Relaxed crystal structures

Cd4ZnO5 (R3m), relaxed in HSEsol:
{"group": "R3m", "cell": {"a": 3.46, "c": 43.141}, "sites": [["Cd", "3a", 0, 0, 0], ["Cd", "3a", 0, 0, 0.1953], ["Cd", "3a", 0, 0, 0.4024], ["Cd", "3a", 0, 0, 0.5977], ["Zn", "3a", 0, 0, 0.7987], ["O", "3a", 0, 0, 0.05], ["O", "3a", 0, 0, 0.2454], ["O", "3a", 0, 0, 0.4528], ["O", "3a", 0, 0, 0.6477], ["O", "3a", 0, 0, 0.8433]]}

Cd4ZnO5 (I4/m), relaxed in HSE06:
{"group": "I4/m", "cell": {"a": 7.301, "c": 4.651}, "sites": [["Zn", "2a", 0, 0, 0], ["Cd", "8h", 0.2027, 0.4008, 0], ["O", "2b", 0, 0, 0.5], ["O", "8h", 0.2829, 0.088, 0]]}
